Relaxed point defects in Ba2LaBiO6 (P21/c)

Each is one defect in a periodic cell, named by the atoms that it adds and removes. Nearby atoms may have rearranged, and its site needn't be the most stable one. Unless it was free, the lattice is the bulk crystal's, which may come from another functional.

La in place of one O atom (Ba16Bi8La9O47, charge +1), loosely relaxed in r2SCAN:
80
Lattice="-6.2058 6.2196 8.7636 6.2058 6.2196 -8.7636 -6.2759 6.2196 -8.8061" pbc="T T T"
La -0.95 10.936 -15.219
O 0.992 10.532 -13.856
O -2.097 11.36 -13.302
La 2.977 9.362 -13.176
Ba -3.113 12.631 -11.031
O 2.687 9.299 -10.89
Ba -0.032 9.377 -10.926
O -3.631 15.717 -10.866
O -3.746 9.07 -10.816
O -1.85 10.924 -9.269
O -1.639 7.974 -9.133
La -0.134 6.248 -8.789
Bi -3.18 9.33 -8.781
Bi -3.207 15.58 -8.828
O 1.685 7.76 -8.667
O -4.343 13.775 -8.744
O -4.742 10.674 -8.47
O 1.466 10.66 -8.458
O -4.999 16.824 -8.376
O -4.527 7.773 -8.087
O -2.623 9.544 -6.742
Ba -3.082 12.246 -6.672
Ba -5.718 14.627 -6.713
Ba 2.47 6.266 -6.614
Ba 0.029 9.341 -6.569
Ba -6.285 9.474 -6.65
Ba -3.11 6.094 -6.549
O -0.377 6.522 -6.45
O -6.605 12.225 -6.477
O -0.468 12.386 -6.548
O 1.153 4.536 -4.822
O 1.378 10.898 -4.76
O -5.009 10.676 -4.644
O -4.517 13.556 -4.639
O -4.231 7.432 -4.453
O 1.56 7.604 -4.486
Bi -0.066 6.233 -4.38
La -9.349 9.346 -4.412
La -3.066 9.399 -4.393
La 3.051 3.081 -4.315
Bi -6.139 6.548 -4.294
Bi -6.244 12.346 -4.343
O -1.746 4.947 -4.213
O -7.904 11.116 -4.096
O -1.283 7.88 -3.971
O -1.529 11.141 -4.01
O -7.518 14.008 -3.988
O -7.503 8.087 -3.713
Ba -0.129 3.253 -2.405
O -5.776 5.931 -2.374
O 0.424 5.934 -2.371
O -5.819 12.311 -2.291
Ba -9.249 12.512 -2.295
Ba -0.012 9.445 -2.24
Ba -3.11 12.559 -2.166
Ba -3.038 6.47 -2.149
O -3.468 9.521 -2.122
Ba -6.152 9.569 -2.056
O -1.313 7.957 -0.468
O -1.397 1.947 -0.429
La 0.164 0.243 -0.288
O -7.725 8.089 -0.335
O -1.865 4.78 -0.243
O -8.221 11.074 -0.184
La -0.016 6.131 -0.148
La -6.25 6.228 -0.087
Bi -3.125 3.12 -0.043
Bi -3.096 9.362 0.034
O -4.428 7.627 0.217
O -1.77 11.627 0.378
O -4.985 10.701 0.468
O -2.743 2.965 2.048
O -9.106 9.212 2.019
Ba -3.128 6.142 2.111
Ba -6.323 9.154 2.122
O -2.136 9.136 2.339
O -4.661 7.628 3.859
Bi -6.205 6.257 4.271
O -7.569 7.86 4.564
O -5.682 6.277 6.323

La in place of one O atom (Ba16Bi8La9O47, charge +3), loosely relaxed in r2SCAN:
80
Lattice="-6.2058 6.2196 8.7636 6.2058 6.2196 -8.7636 -6.2759 6.2196 -8.8061" pbc="T T T"
La -0.099 12.395 -17.471
O -0.643 12.514 -15.177
O 1.232 10.843 -13.669
Bi -0.058 12.4 -13.139
La -3.17 15.513 -13.115
O -1.636 11.005 -12.81
Ba 0.031 9.363 -11.054
Ba -3.076 12.614 -10.986
O 2.874 9.422 -10.896
O -4.228 9.205 -10.838
O -3.548 15.545 -10.836
O -1.516 10.916 -9.483
O -1.647 7.953 -9.239
La -5.736 9.593 -9.231
La -0.045 6.288 -8.759
O 1.899 7.663 -8.677
Bi -2.805 9.519 -8.604
O -4.304 13.75 -8.574
O 1.63 10.7 -8.472
O -4.795 16.836 -8.486
O -4.843 7.958 -8.057
Ba -3.147 6.144 -6.608
Ba 2.947 6.103 -6.563
O -2.265 9.475 -6.572
Ba 0.295 9.297 -6.498
O -0.329 12.264 -6.515
O -6.577 12.406 -6.535
Ba -6.395 15.533 -6.541
O -0.354 6.554 -6.434
Ba -3.074 12.507 -6.402
Ba -6.391 9.151 -6.024
O 1.193 4.578 -4.852
O -4.659 7.559 -4.684
O -4.764 10.937 -4.674
O -4.876 13.961 -4.694
O 1.638 7.511 -4.456
La -3.309 15.605 -4.485
Bi -0.028 6.239 -4.352
La -3.051 9.274 -4.38
Bi -6.277 12.432 -4.42
Bi -0.034 12.357 -4.43
O -1.706 13.736 -4.419
La 3.023 3.13 -4.291
O -1.751 4.977 -4.35
O -7.729 10.933 -4.154
O -7.814 13.9 -4.17
O -7.546 7.821 -3.954
O -1.475 10.925 -3.982
O -1.284 7.8 -3.767
Ba -0.349 3.035 -3.207
O -5.663 6.035 -2.379
O -5.901 12.426 -2.342
O 0.375 5.764 -2.233
Ba -3.039 6.289 -2.168
Ba -0.015 9.582 -2.171
Ba -9.361 12.483 -2.233
Ba -3.136 12.474 -2.233
O -3.483 9.346 -2.052
Ba -6.225 9.505 -2.143
O -1.271 1.95 -0.51
O -7.655 8.035 -0.325
O -8.061 11.004 -0.252
O -1.398 8.221 -0.232
O -1.906 11.091 -0.2
O -1.621 4.733 -0.099
La -6.135 6.213 -0.07
Bi -3.033 3.117 -0.032
La -0.071 6.53 -0.024
Bi -9.333 9.318 -0.018
Bi -3.154 9.407 0.018
O -4.838 10.661 0.24
O -4.315 7.678 0.258
Ba -6.205 9.182 1.972
O -8.951 9.309 2.033
O -2.756 2.959 2.074
O -2.82 9.416 2.115
Ba -3.124 6.157 2.236
O -4.887 7.73 3.996
O -4.702 4.712 4.159
O -5.878 6.263 6.438

La in place of one O atom (Ba16Bi8La9O47, charge +5), relaxed in r2SCAN:
80
Lattice="-6.2058 6.2196 8.7636 6.2058 6.2196 -8.7636 -6.2759 6.2196 -8.8061" pbc="T T T"
La -0.884 11.256 -15.74
O 0.905 10.963 -13.94
O -1.8 11.542 -13.57
O -3.457 9.29 -10.94
Ba -3.253 12.575 -10.861
Ba 0.067 9.245 -10.781
O 2.825 9.293 -10.802
O -3.675 15.638 -10.784
O -1.741 10.943 -9.103
O -1.566 7.969 -9.036
Bi -3.123 9.357 -8.831
La -0.107 6.189 -8.72
Bi 3.115 9.269 -8.702
Bi -3.23 15.585 -8.75
O 1.585 7.812 -8.615
O -4.697 10.728 -8.638
O -4.444 13.863 -8.57
O -4.512 7.755 -8.525
O 1.607 10.752 -8.441
O -5.103 16.935 -8.216
Ba -6.218 9.435 -6.696
O -2.822 9.429 -6.731
Ba -3.171 6.162 -6.637
Ba -0.066 9.356 -6.628
Ba -3.129 12.223 -6.611
Ba 2.465 6.399 -6.482
O -0.524 12.558 -6.549
Ba -5.808 14.792 -6.47
O -0.336 6.379 -6.415
O -6.498 12.266 -6.442
O -4.923 7.618 -5.043
O 1.4 10.891 -4.993
O 1.289 4.643 -4.644
O -4.924 10.755 -4.532
O -4.545 13.648 -4.522
La 3.126 3.152 -4.44
O 1.408 7.702 -4.444
La -3.162 9.299 -4.397
La -3.085 3.065 -4.325
Bi -0.112 6.231 -4.327
La -9.422 9.371 -4.343
Bi -6.237 12.349 -4.331
O -7.495 14.077 -4.218
O -1.66 4.826 -4.127
Bi -6.246 6.332 -4.135
O -1.512 11.037 -4.134
O -7.863 11.06 -4.093
O -1.546 7.71 -3.983
O -7.577 7.837 -3.657
Ba 0.02 3.33 -2.268
O -5.597 5.798 -2.309
O 0.264 6.093 -2.269
Ba -0.103 9.339 -2.259
Ba -9.081 12.638 -2.293
O -5.981 12.386 -2.248
Ba -3.18 12.468 -2.224
O -3.557 9.314 -2.065
Ba -6.292 9.561 -2.095
Ba -2.95 6.211 -2.003
O -1.714 11.009 -0.359
O -1.534 7.966 -0.261
O -7.757 8.089 -0.274
O -1.512 1.602 -0.161
O -8.225 11.064 -0.159
O -1.665 4.586 -0.129
La -0.009 6.188 0
La -6.219 6.278 -0.023
Bi -3.103 9.352 -0.023
O -4.421 7.78 0.403
O -4.663 10.71 0.399
O -2.311 9.608 2.016
O -9.164 9.323 2.107
O -2.741 2.858 2.151
Ba -3.103 6.091 2.164
Ba -6.281 9.218 2.2
O -4.618 7.688 3.867
Bi -6.163 6.226 4.213
O -7.49 7.805 4.769
O -5.4 6.045 6.143
La -5.997 6.419 8.128

La in place of one O atom (Ba16Bi8La9O47, charge -1), loosely relaxed in r2SCAN:
80
Lattice="-6.2058 6.2196 8.7636 6.2058 6.2196 -8.7636 -6.2759 6.2196 -8.8061" pbc="T T T"
O -0.678 12.548 -15.189
O 1.088 10.769 -13.664
Bi -0.09 12.414 -13.157
La -3.18 15.519 -13.084
O -1.72 11.093 -12.8
Ba -0.033 9.351 -11.068
O 2.568 9.242 -11.025
O -4.163 8.959 -10.901
Ba -2.961 12.628 -10.917
O -3.686 15.347 -10.774
O -1.527 10.899 -9.418
La -5.782 9.635 -9.294
O -1.661 7.933 -9.215
La -6.285 6.242 -8.744
La -0.086 6.255 -8.71
La -6.305 12.788 -8.743
Bi -2.872 9.476 -8.625
O -4.776 16.902 -8.473
O 1.706 7.574 -8.399
O 1.616 10.779 -8.425
O -4.337 13.899 -8.236
O -4.842 7.948 -7.965
Ba -3.199 6.117 -6.557
Ba 0.294 9.244 -6.577
O -2.317 9.564 -6.582
Ba -6.343 15.509 -6.609
Ba 2.916 6.045 -6.549
O -6.616 12.205 -6.492
O -0.366 12.325 -6.52
O -0.582 6.564 -6.421
Ba -3.045 12.44 -6.363
Ba -6.348 9.214 -6.023
O 1.28 4.415 -5.061
O 1.675 7.63 -4.795
O -4.855 13.884 -4.843
O -4.636 7.507 -4.664
O 1.435 10.876 -4.698
O -4.784 10.92 -4.585
La -3.329 15.601 -4.496
Bi -0.047 6.3 -4.368
La -3.052 9.265 -4.373
Bi -6.274 12.43 -4.39
Bi -0.025 12.351 -4.434
O -1.637 13.798 -4.426
La 3.019 3.128 -4.327
O -2.026 5.017 -4.249
O -7.742 13.952 -4.203
O -7.749 11.001 -3.976
O -1.576 11.031 -3.988
O -7.476 7.894 -3.948
O -1.346 7.957 -3.666
Ba -0.296 3.171 -3.303
O -5.73 6.039 -2.385
O -5.851 12.535 -2.32
Ba -9.367 12.567 -2.251
Ba -3.077 6.306 -2.172
Ba -0.058 9.644 -2.178
Ba -3.132 12.587 -2.22
O -3.571 9.402 -2.053
Ba -6.239 9.536 -2.122
O 1.061 5.427 -1.54
O -1.013 1.849 -0.959
O -1.508 4.855 -0.383
O -1.429 8.24 -0.362
O -8.07 10.968 -0.448
O -7.679 8.014 -0.313
O -1.917 11.129 -0.238
La -6.12 6.189 -0.068
Bi -3.034 3.073 -0.045
Bi -9.338 9.341 0.003
Bi -3.143 9.415 -0.004
O -4.328 7.695 0.253
O -4.849 10.626 0.283
Ba -6.165 9.078 1.965
O -8.827 9.52 2.014
O -2.697 9.358 2.061
Ba -3.121 6.019 2.195
O -2.573 3.27 2.273
O -4.824 7.65 3.972
O -5.753 6.06 6.39

La in place of one O atom (Ba16Bi8La9O47, charge +2, atomic moments summing to 0.9 μB), loosely relaxed in r2SCAN:
80
Lattice="-6.2058 6.2196 8.7636 6.2058 6.2196 -8.7636 -6.2759 6.2196 -8.8061" pbc="T T T"
La -0.952 10.961 -15.229
O 0.944 10.534 -13.89
O -2.091 11.375 -13.343
La 2.973 9.359 -13.179
Ba -3.118 12.617 -11.02
O 2.706 9.343 -10.884
Ba -0.036 9.359 -10.935
O -3.64 15.738 -10.853
O -3.717 9.1 -10.828
O -1.836 10.913 -9.229
O -1.639 7.954 -9.131
La -0.121 6.247 -8.78
Bi -3.181 9.322 -8.782
Bi 3.076 9.33 -8.795
Bi -3.198 15.579 -8.823
O 1.649 7.782 -8.669
O -4.351 13.782 -8.745
O -4.743 10.679 -8.486
O 1.508 10.7 -8.442
O -4.969 16.84 -8.364
O -4.545 7.76 -8.141
Ba -6.292 9.481 -6.658
O -2.652 9.507 -6.731
Ba -3.076 12.245 -6.667
Ba -5.73 14.633 -6.717
Ba -3.111 6.108 -6.557
Ba 2.49 6.311 -6.595
Ba 0.023 9.358 -6.577
O -0.457 12.415 -6.556
O -0.353 6.506 -6.452
O -6.586 12.22 -6.487
O 1.157 4.547 -4.803
O 1.378 10.906 -4.762
O -5.012 10.667 -4.607
O -4.523 13.561 -4.637
O 1.556 7.6 -4.473
Bi -0.072 6.234 -4.372
O -4.222 7.429 -4.379
La -9.358 9.35 -4.395
La -3.061 9.394 -4.387
Bi -6.248 12.348 -4.354
La 3.03 3.097 -4.32
Bi -6.141 6.565 -4.29
O -1.753 4.945 -4.225
O -7.913 11.125 -4.116
O -7.519 14.037 -4.083
O -1.526 11.143 -4.049
O -1.292 7.876 -3.947
O -7.509 8.086 -3.685
Ba -0.14 3.24 -2.365
O -5.791 5.901 -2.383
O 0.387 5.94 -2.355
O -5.869 12.333 -2.288
Ba -9.231 12.518 -2.291
Ba -0.029 9.469 -2.233
Ba -3.117 12.538 -2.185
Ba -3.039 6.401 -2.139
Ba -6.147 9.569 -2.063
O -3.379 9.623 -2.071
O -1.458 1.841 -0.387
O -1.353 8.011 -0.363
O -7.721 8.085 -0.34
O -1.799 4.722 -0.217
O -8.17 11.049 -0.168
La -0.003 6.135 -0.139
La -6.248 6.231 -0.092
Bi -3.076 9.38 0.049
O -4.43 7.672 0.202
O -1.785 11.366 0.199
O -4.838 10.702 0.47
O -9.109 9.206 2.024
O -2.758 2.928 2.06
Ba -3.128 6.145 2.124
Ba -6.325 9.167 2.135
O -2.262 9.209 2.234
O -4.66 7.64 3.856
Bi -6.202 6.267 4.264
O -7.564 7.872 4.567
O -5.675 6.286 6.322
La -6.054 6.412 8.458

La in place of one O atom (Ba16Bi8La9O47, charge +4, atomic moments summing to 0.9 μB), relaxed in r2SCAN:
80
Lattice="-6.2058 6.2196 8.7636 6.2058 6.2196 -8.7636 -6.2759 6.2196 -8.8061" pbc="T T T"
La -0.861 11.189 -15.523
O 0.906 10.769 -13.935
O -1.948 11.475 -13.516
La 3.033 9.33 -13.129
O -3.492 9.292 -10.925
Ba -3.225 12.572 -10.91
Ba 0.038 9.286 -10.832
O 2.784 9.301 -10.824
O -3.711 15.672 -10.792
O -1.559 7.976 -9.079
O -1.744 10.948 -9.144
Bi -3.117 9.356 -8.826
Bi -3.229 15.582 -8.77
La -0.1 6.204 -8.74
Bi 3.106 9.286 -8.724
O 1.586 7.824 -8.614
O -4.705 10.697 -8.587
O -4.413 13.823 -8.615
O -4.479 7.733 -8.502
O 1.605 10.76 -8.419
O -5.043 16.891 -8.226
Ba -6.203 9.42 -6.661
O -2.75 9.465 -6.739
Ba -3.151 6.136 -6.633
Ba -0.029 9.366 -6.617
Ba -3.103 12.239 -6.619
O -0.497 12.527 -6.552
Ba -5.822 14.714 -6.565
Ba 2.473 6.384 -6.503
O -6.533 12.212 -6.452
O -0.347 6.397 -6.431
O -4.736 7.646 -5.021
O 1.386 10.912 -4.908
O 1.232 4.608 -4.691
O -4.551 13.627 -4.567
O 1.42 7.684 -4.464
O -4.94 10.74 -4.535
La 3.103 3.152 -4.423
La -3.135 9.316 -4.397
Bi -0.113 6.224 -4.342
La -9.408 9.364 -4.343
Bi -6.245 12.346 -4.333
O -1.707 4.859 -4.16
Bi -6.226 6.406 -4.151
O -7.513 14.059 -4.211
O -7.877 11.077 -4.063
O -1.522 11.069 -4.109
O -1.496 7.741 -3.96
O -7.621 7.931 -3.627
Ba -0.025 3.267 -2.302
O -5.564 5.878 -2.292
O 0.287 6.044 -2.293
Ba -0.104 9.366 -2.25
O -5.942 12.394 -2.257
Ba -9.143 12.629 -2.285
Ba -3.156 12.497 -2.232
Ba -6.268 9.569 -2.086
Ba -2.949 6.248 -2.026
O -3.501 9.366 -2.047
O -1.505 7.966 -0.27
O -7.75 8.089 -0.302
O -1.511 1.65 -0.222
O -1.686 4.605 -0.177
O -1.709 11.034 -0.249
O -8.196 11.051 -0.183
La 0.003 6.148 -0.036
La -6.213 6.282 -0.039
Bi -3.076 9.364 0.003
O -4.405 7.789 0.4
O -4.658 10.712 0.42
O -2.289 9.516 2.044
O -2.736 2.881 2.131
O -9.126 9.281 2.077
Ba -3.115 6.094 2.177
Ba -6.301 9.213 2.189
O -4.643 7.684 3.885
Bi -6.189 6.252 4.233
O -7.545 7.832 4.692
O -5.512 6.163 6.213
La -6.024 6.372 8.256

La in place of one Bi atom (Ba16Bi7La9O48, charge -2), loosely relaxed in r2SCAN:
80
Lattice="-6.2058 6.2196 8.7636 6.2058 6.2196 -8.7636 -6.2759 6.2196 -8.8061" pbc="T T T"
O -0.773 12.71 -15.433
O 1.333 10.622 -13.787
La -3.172 9.328 -13.178
O -1.868 11.038 -12.625
Ba -0.114 9.486 -10.99
Ba -3.139 12.61 -10.974
O -3.66 9.124 -10.843
O 2.609 9.283 -10.84
O -3.681 15.561 -10.84
O -1.854 10.959 -9.181
O -1.533 8.001 -9.101
La -0.04 6.232 -8.788
Bi -3.155 9.329 -8.797
La -6.272 12.427 -8.804
La 6.181 6.232 -8.739
O 1.778 7.687 -8.46
O -4.777 10.658 -8.492
O -4.466 13.907 -8.465
O -4.456 7.7 -8.41
O -4.765 16.883 -8.434
O 1.487 10.638 -8.32
O -2.652 9.534 -6.749
Ba -3.17 6.047 -6.618
Ba 2.985 6.085 -6.605
Ba -6.198 9.172 -6.606
Ba -3.151 12.323 -6.623
Ba -6.219 15.352 -6.635
O -0.426 6.317 -6.471
Ba 0.018 9.204 -6.547
O -6.7 12.501 -6.491
O -0.455 12.516 -6.465
O -4.443 7.62 -4.966
O 1.218 4.531 -4.708
O 1.628 7.511 -4.683
O -4.999 10.77 -4.715
O 1.271 10.788 -4.71
O -4.584 13.687 -4.736
La -6.26 6.221 -4.414
Bi -0.018 6.219 -4.393
La -9.361 9.324 -4.412
La -3.139 9.33 -4.413
Bi -6.258 12.438 -4.413
Bi -0.018 12.439 -4.392
La -3.156 15.552 -4.415
O -1.665 4.928 -4.101
O -1.255 7.907 -4.078
O -1.651 11.14 -4.07
O -7.931 11.188 -4.09
O -7.518 14.105 -4.115
O -7.649 8.033 -3.793
O 0.392 6.122 -2.315
O -5.814 12.374 -2.337
Ba -0.052 3.237 -2.236
O -5.537 5.95 -2.157
Ba -3.016 6.357 -2.176
Ba -6.297 9.525 -2.189
Ba -0.077 9.496 -2.205
Ba -9.363 12.557 -2.203
Ba -3.084 12.605 -2.222
O -3.579 9.186 -2.073
O -1.521 1.802 -0.465
O -7.753 7.997 -0.389
O -8.051 10.971 -0.362
O -1.833 10.959 -0.422
O -1.812 4.751 -0.324
O -1.484 8.009 -0.311
Bi -3.12 3.11 -0.01
La -6.216 6.209 -0.046
Bi -9.362 9.33 -0.031
Bi -3.12 9.329 -0.011
O -4.757 10.649 0.291
O -4.408 7.7 0.401
O -8.838 9.321 2.014
O -2.643 3.156 2.056
O -2.662 9.472 2.051
Ba -3.156 6.052 2.199
Ba -6.169 9.161 2.184
O -4.591 7.517 4.049
O -7.512 7.87 4.691
O -5.786 6.141 6.444

La in place of one Bi atom (Ba16Bi7La9O48, charge -1, atomic moments summing to 0.9 μB), loosely relaxed in r2SCAN:
80
Lattice="-6.2058 6.2196 8.7636 6.2058 6.2196 -8.7636 -6.2759 6.2196 -8.8061" pbc="T T T"
O -0.737 12.711 -15.418
O 1.32 10.634 -13.723
O -1.809 11.016 -12.68
Ba -0.087 9.46 -10.966
Ba -3.154 12.604 -10.958
O -3.643 9.149 -10.85
O 2.63 9.282 -10.847
O -3.666 15.547 -10.846
O -1.851 10.957 -9.175
O -1.538 7.995 -9.091
La -0.04 6.229 -8.787
Bi -3.155 9.329 -8.796
La -6.273 12.428 -8.804
La 6.186 6.23 -8.744
O 1.772 7.692 -8.472
O -4.772 10.663 -8.501
O -4.466 13.908 -8.473
O -4.46 7.702 -8.416
O -4.762 16.884 -8.431
O 1.487 10.644 -8.344
O -2.669 9.51 -6.74
Ba -3.156 6.054 -6.634
Ba 2.997 6.101 -6.621
Ba -6.225 9.198 -6.626
Ba 0.016 9.205 -6.562
Ba -3.158 12.324 -6.626
Ba -6.231 15.346 -6.642
O -0.424 6.314 -6.47
O -6.692 12.492 -6.491
O -0.452 12.516 -6.459
O -4.503 7.643 -4.911
O 1.238 4.542 -4.706
O 1.629 7.515 -4.68
O -4.991 10.773 -4.707
O 1.28 10.797 -4.71
O -4.595 13.703 -4.738
La -6.259 6.22 -4.414
Bi -0.018 6.219 -4.392
La -9.38 9.338 -4.412
La -3.122 9.35 -4.408
Bi -6.258 12.438 -4.413
La -3.137 15.539 -4.416
O -1.665 4.924 -4.105
O -1.273 7.896 -4.08
O -1.648 11.131 -4.071
O -7.922 11.174 -4.089
O -7.526 14.104 -4.121
O -7.634 8.023 -3.862
O 0.39 6.125 -2.314
O -5.823 12.385 -2.336
Ba -0.051 3.235 -2.221
O -5.574 5.949 -2.173
Ba -3.03 6.34 -2.161
Ba -6.286 9.532 -2.183
Ba -0.072 9.479 -2.194
Ba -9.356 12.555 -2.199
Ba -3.089 12.597 -2.204
O -3.569 9.194 -2.078
O -1.522 1.795 -0.441
O -7.755 7.993 -0.395
O -8.051 10.97 -0.354
O -1.827 10.958 -0.403
O -1.807 4.747 -0.313
O -1.488 8.005 -0.303
Bi -3.12 3.109 -0.01
La -6.221 6.209 -0.04
Bi -9.361 9.329 -0.032
Bi -3.12 9.329 -0.01
O -4.752 10.653 0.283
O -4.414 7.701 0.382
O -8.852 9.333 2.019
O -2.665 3.157 2.062
O -2.672 9.465 2.058
Ba -3.151 6.06 2.181
Ba -6.172 9.179 2.172
O -4.593 7.527 4.05
Bi -6.224 6.22 4.371
La -3.118 9.309 4.389
O -7.52 7.862 4.689
O -5.788 6.142 6.438

Bi in place of one O atom (Ba16Bi9La8O47, charge +1), loosely relaxed in r2SCAN:
80
Lattice="-6.2058 6.2196 8.7636 6.2058 6.2196 -8.7636 -6.2759 6.2196 -8.8061" pbc="T T T"
O -0.412 12.399 -15.283
O 1.243 10.72 -13.428
La -3.15 9.364 -13.198
O -1.642 11.166 -12.873
O -3.835 8.989 -11.051
Ba 0.068 9.52 -11.083
Ba -3.106 12.674 -11.109
O 2.847 9.295 -10.873
O -3.605 15.509 -10.856
O -1.359 7.945 -9.461
O -1.755 11.104 -9.541
Bi -2.937 9.39 -9.143
Bi 3.001 9.31 -8.787
La -6.235 12.423 -8.819
Bi -3.149 15.508 -8.797
O 1.858 7.567 -8.667
O 1.312 10.565 -8.674
O -4.427 13.848 -8.508
O -4.744 16.874 -8.466
O -5.071 10.423 -8.268
Bi -4.654 8.369 -6.95
O 2.944 9.301 -6.672
Ba 3.039 6.162 -6.593
O -2.677 9.228 -6.587
Ba -3.229 12.263 -6.573
Ba -6.223 15.441 -6.586
Ba -2.884 5.71 -6.509
O -0.324 6.394 -6.453
Ba 0.06 9.236 -6.528
Ba -7.06 10.028 -6.484
O -0.469 12.375 -6.479
O -6.719 12.664 -6.457
O -4.32 7.265 -4.863
O 1.337 4.618 -4.784
O -4.978 10.827 -4.772
O -4.596 13.757 -4.685
O 1.638 7.535 -4.563
O 1.283 10.817 -4.598
Bi -6.196 6.235 -4.462
Bi 0.022 6.212 -4.362
Bi -0.027 12.443 -4.387
Bi -6.236 12.494 -4.362
La -3.112 15.485 -4.403
La -3.126 9.346 -4.28
La 3.031 9.337 -4.308
O -1.595 4.855 -4.174
O -7.479 7.938 -4.249
O -7.921 11.163 -4.17
O -1.281 7.838 -3.953
O -1.62 11.088 -4.031
O -7.538 14.105 -4.034
O -5.72 6.376 -2.417
O 0.422 5.99 -2.294
O -5.764 12.212 -2.343
Ba -9.298 12.514 -2.284
Ba -0.122 3.191 -2.184
Ba -3.032 6.307 -2.196
Ba -6.277 9.432 -2.232
Ba -0.051 9.462 -2.177
Ba -3.098 12.542 -2.166
O -3.573 9.246 -2.043
O -7.742 8.01 -0.437
O -1.503 7.968 -0.36
O -8.049 10.937 -0.281
O -1.755 10.946 -0.333
O -1.46 1.842 -0.125
O -1.939 4.801 -0.068
La -6.246 6.247 -0.071
La -6.222 12.433 -0.052
Bi -3.103 9.315 0.008
La -0.046 12.392 0
O -4.46 7.715 0.323
O -4.676 10.671 0.355
O -8.89 9.242 2.035
O -2.649 9.319 2.062
Ba -3.245 6.264 2.152
Ba -6.13 9.186 2.183
O -4.661 7.577 3.949
O -7.552 7.814 4.684
O -5.806 6.233 6.477

Bi in place of one O atom (Ba16Bi9La8O47, charge +3), loosely relaxed in r2SCAN:
80
Lattice="-6.2058 6.2196 8.7636 6.2058 6.2196 -8.7636 -6.2759 6.2196 -8.8061" pbc="T T T"
O -0.448 12.413 -15.343
La -3.167 9.353 -13.116
O -1.594 11.087 -13.108
Ba 0.252 9.237 -11.16
Ba -3.176 12.743 -11.195
O -3.81 9.044 -10.807
O 2.999 9.207 -10.847
O -3.691 15.555 -10.792
O -1.361 11.078 -10.297
O -1.411 8.069 -9.345
Bi -2.597 9.79 -9.249
La -0.02 6.225 -8.764
O 1.374 10.574 -8.778
Bi -3.172 15.513 -8.754
Bi 3.073 9.296 -8.744
La -6.245 12.35 -8.697
O 1.861 7.591 -8.608
O -4.474 13.857 -8.444
O -4.694 16.954 -8.365
O -5.036 10.275 -7.85
Bi -4.394 8.334 -7.424
O -2.578 8.945 -6.656
O 2.993 9.392 -6.631
O -0.451 12.331 -6.577
Ba -6.302 15.518 -6.556
Ba 3.028 6.124 -6.535
Ba 0.132 9.227 -6.542
Ba -2.85 5.72 -6.417
O -0.282 6.318 -6.417
O -6.762 12.498 -6.401
Ba -3.185 12.473 -6.403
Ba -6.955 9.69 -6.231
O -4.882 7.924 -5.391
O 1.397 4.659 -4.673
O -4.776 4.794 -4.652
O 1.329 10.9 -4.66
O -4.801 13.937 -4.681
O -4.845 10.94 -4.606
Bi -6.273 6.298 -4.518
O 1.495 7.634 -4.489
Bi -0.061 12.42 -4.442
La -3.136 15.509 -4.383
Bi -0.001 6.179 -4.313
La -3.15 9.295 -4.315
Bi -6.285 12.474 -4.348
O -1.54 4.744 -4.193
O -7.707 7.849 -4.241
La 2.957 9.393 -4.245
O -1.524 13.892 -4.207
O -1.578 10.967 -4.127
O -7.845 11.047 -4.039
O -7.697 13.993 -4.022
O -1.465 7.661 -3.936
O -5.546 6.781 -2.611
Ba -0.173 3.082 -2.266
O -5.821 12.417 -2.304
O 0.359 5.98 -2.218
Ba -0.143 9.337 -2.183
Ba -6.258 9.449 -2.162
Ba -3.124 12.429 -2.19
Ba -9.325 12.509 -2.227
Ba -2.98 6.229 -2.077
O -3.462 9.255 -2.049
O -7.817 7.934 -0.44
O -1.777 10.882 -0.313
La -6.204 6.24 -0.192
O -1.486 7.922 -0.237
O -8.039 10.938 -0.21
O -1.381 1.848 -0.051
O -1.868 4.764 -0.027
Bi -3.12 9.273 0.027
La -0.116 12.316 -0.043
O -4.458 7.666 0.267
O -4.714 10.639 0.259
O -8.889 9.226 2.071
O -2.763 9.324 2.095
Ba -3.241 6.223 2.186
Ba -6.126 9.21 2.181
O -4.764 7.66 4.012
O -5.883 6.26 6.434
